Relaxed structures: Fm-3m Cu(100) on Fm-3m ScB12(100)

4 cells of Cu(100) on 1 of ScB12(100), with [01-1] along [011]; the film is strained by +3.6% and +3.6% in the plane and −5.5% along its normal. The learned potential PET-MAD placed the film on the substrate, for up to three pairs of terminations. DFT then relaxed up to 6 Å on each side of the interface, with the rest of the substrate held and the rest of the film rigid, and the same atoms of each slab alone.

The interface (36 B, 28 Cu and 3 Sc atoms), relaxed in r2SCAN+rVV10:
67
Lattice="5.2314 0 0 0 5.2314 0 0 0 34.56" pbc="T T F"
B 3.696 0.286 6.711
B 4.945 1.535 6.708
B 2.063 0.079 6.968
B 5.152 3.167 6.97
Sc 2.68 2.552 7.081
B 1.001 4.228 7.806
B 0.927 0.909 7.916
B 4.325 4.305 7.921
B 4.422 0.813 8.196
B 1.762 1.708 9.212
B 1.754 3.478 9.158
B 3.523 3.47 9.214
B 3.551 1.68 9.367
B 2.554 0.813 10.504
B 0.877 2.649 10.465
B 4.418 2.675 10.503
B 2.581 4.354 10.466
Sc 0.005 5.222 10.491
B 1.73 1.73 11.735
B 3.502 1.73 11.735
B 1.73 3.502 11.735
B 3.502 3.502 11.735
B 0.868 0.882 12.937
B 4.324 0.907 12.944
B 4.349 4.363 12.938
B 0.904 4.327 12.954
Sc 2.602 2.628 14.026
B 3.452 0.048 14.189
B 5.185 1.778 14.19
B 0.026 3.456 14.185
B 1.774 5.207 14.186
B 1.026 1.033 15.341
B 4.196 4.204 15.339
B 4.547 0.683 15.581
B 0.676 4.554 15.577
B 1.977 1.971 16.439
B 3.259 3.253 16.436
B 3.652 1.58 16.74
B 1.575 3.656 16.708
Cu 5.186 0.05 17.661
Cu 2.565 0.036 17.78
Cu 5.196 2.669 17.78
Cu 2.569 2.667 18.343
Cu 1.185 1.276 19.635
Cu 3.968 1.267 19.598
Cu 1.176 4.06 19.608
Cu 3.96 4.051 19.635
Cu 2.573 2.663 21.211
Cu 2.573 0.049 21.32
Cu 5.187 2.663 21.32
Cu 5.187 0.049 21.381
Cu 1.264 1.356 23
Cu 3.88 1.356 23
Cu 1.264 3.972 23
Cu 3.88 3.972 23
Cu 2.572 0.049 24.655
Cu 5.188 0.049 24.655
Cu 2.572 2.664 24.655
Cu 5.188 2.664 24.655
Cu 1.264 1.355 26.346
Cu 3.879 1.355 26.346
Cu 1.264 3.971 26.346
Cu 3.879 3.971 26.346
Cu 2.572 0.048 27.97
Cu 5.188 0.048 27.97
Cu 2.572 2.663 27.97
Cu 5.188 2.663 27.97

The strained slab of Fm-3m Cu(100) alone (28 Cu atoms), relaxed in r2SCAN+rVV10:
28
Lattice="5.2314 0 0 0 5.2314 0 0 0 23.04" pbc="T T F"
Cu 2.574 0.05 6.472
Cu 5.19 0.05 6.472
Cu 2.574 2.666 6.472
Cu 5.19 2.666 6.472
Cu 1.266 1.358 8.108
Cu 3.882 1.358 8.108
Cu 1.266 3.974 8.108
Cu 3.882 3.974 8.108
Cu 2.574 0.05 9.822
Cu 5.19 0.05 9.822
Cu 2.574 2.666 9.822
Cu 5.19 2.666 9.822
Cu 1.266 1.358 11.518
Cu 3.882 1.358 11.518
Cu 1.266 3.974 11.518
Cu 3.882 3.974 11.518
Cu 2.574 0.051 13.173
Cu 5.19 0.051 13.173
Cu 2.574 2.667 13.173
Cu 5.19 2.667 13.173
Cu 1.266 1.357 14.864
Cu 3.881 1.357 14.864
Cu 1.266 3.973 14.864
Cu 3.881 3.973 14.864
Cu 2.574 0.05 16.488
Cu 5.19 0.05 16.488
Cu 2.574 2.666 16.488
Cu 5.19 2.666 16.488

The interface (36 B, 28 Cu and 3 Sc atoms), relaxed in r2SCAN+rVV10:
67
Lattice="5.2314 0 0 0 5.2314 0 0 0 34.56" pbc="T T F"
B 1.003 0.991 6.607
B 4.242 4.23 6.603
B 4.648 0.58 6.702
B 0.585 4.646 6.675
B 1.975 1.966 7.432
B 3.265 3.259 7.431
B 1.591 3.64 7.645
B 3.651 1.583 7.681
B 2.562 0.846 8.848
B 0.857 2.583 8.847
B 4.387 2.667 8.848
B 2.644 4.377 8.847
Sc 0.003 5.222 9.079
B 1.714 1.714 10.106
B 3.49 1.743 10.103
B 1.753 3.48 10.124
B 3.518 3.518 10.105
B 0.886 0.886 11.316
B 4.345 0.886 11.316
B 0.886 4.345 11.316
B 4.345 4.345 11.316
B 1.752 0.023 12.588
B 3.438 0.036 12.561
B 0.017 1.75 12.588
Sc 2.607 2.61 12.589
B 0.03 3.436 12.558
B 4.311 0.887 13.832
B 0.888 4.309 13.822
B 4.329 4.328 13.759
B 0.858 0.857 13.892
B 3.467 3.464 14.939
B 3.47 1.705 15.076
B 1.712 3.462 15.055
B 1.648 1.647 15.207
Sc 5.185 5.179 15.952
B 2.7 0.739 16.312
B 0.755 2.721 16.312
B 4.266 2.794 16.302
B 2.772 4.254 16.301
Cu 1.376 1.387 17.916
Cu 3.934 1.41 17.975
Cu 1.4 3.945 17.99
Cu 3.932 3.944 18.097
Cu 0.06 0.076 19.626
Cu 2.647 0.078 19.706
Cu 2.635 2.643 19.744
Cu 0.063 2.657 19.706
Cu 1.337 1.35 21.401
Cu 3.978 1.354 21.382
Cu 1.342 3.99 21.378
Cu 3.973 3.986 21.357
Cu 0.041 0.054 23.059
Cu 2.657 0.054 23.059
Cu 0.041 2.669 23.059
Cu 2.657 2.669 23.059
Cu 1.349 1.362 24.714
Cu 3.965 1.362 24.714
Cu 1.349 3.978 24.714
Cu 3.965 3.978 24.714
Cu 0.041 0.053 26.405
Cu 2.656 0.053 26.405
Cu 0.041 2.669 26.405
Cu 2.656 2.669 26.405
Cu 1.349 1.361 28.028
Cu 3.965 1.361 28.028
Cu 1.349 3.977 28.028
Cu 3.965 3.977 28.028

The slab of Fm-3m ScB12(100) alone (36 B and 3 Sc atoms), relaxed in r2SCAN+rVV10:
39
Lattice="5.2314 0 0 0 5.2314 0 0 0 23.04" pbc="T T F"
B 4.242 4.23 6.647
B 4.648 0.58 6.746
B 1.003 0.991 6.651
B 0.585 4.646 6.719
B 1.975 1.966 7.476
B 3.265 3.259 7.475
B 3.651 1.583 7.725
B 1.591 3.64 7.689
B 2.562 0.846 8.892
B 0.857 2.583 8.891
B 4.387 2.667 8.893
B 2.644 4.377 8.891
Sc 0.003 5.222 9.123
B 3.49 1.743 10.147
B 3.518 3.518 10.149
B 1.714 1.714 10.15
B 1.753 3.48 10.168
B 0.886 0.886 11.36
B 4.345 0.886 11.36
B 0.886 4.345 11.36
B 4.345 4.345 11.36
Sc 2.615 2.616 12.531
B 1.799 0.041 12.603
B 3.486 0.033 12.641
B 5.198 1.745 12.641
B 5.191 3.433 12.603
B 0.957 4.274 13.765
B 0.884 0.833 13.898
B 4.352 0.879 13.931
B 4.399 4.347 13.898
B 1.841 3.39 14.901
B 1.701 1.66 15.196
B 3.571 3.53 15.196
B 3.621 1.61 15.294
B 2.555 0.562 16.139
B 4.67 2.676 16.139
Sc 0.064 5.168 16.056
B 1.096 2.883 16.393
B 2.348 4.136 16.393
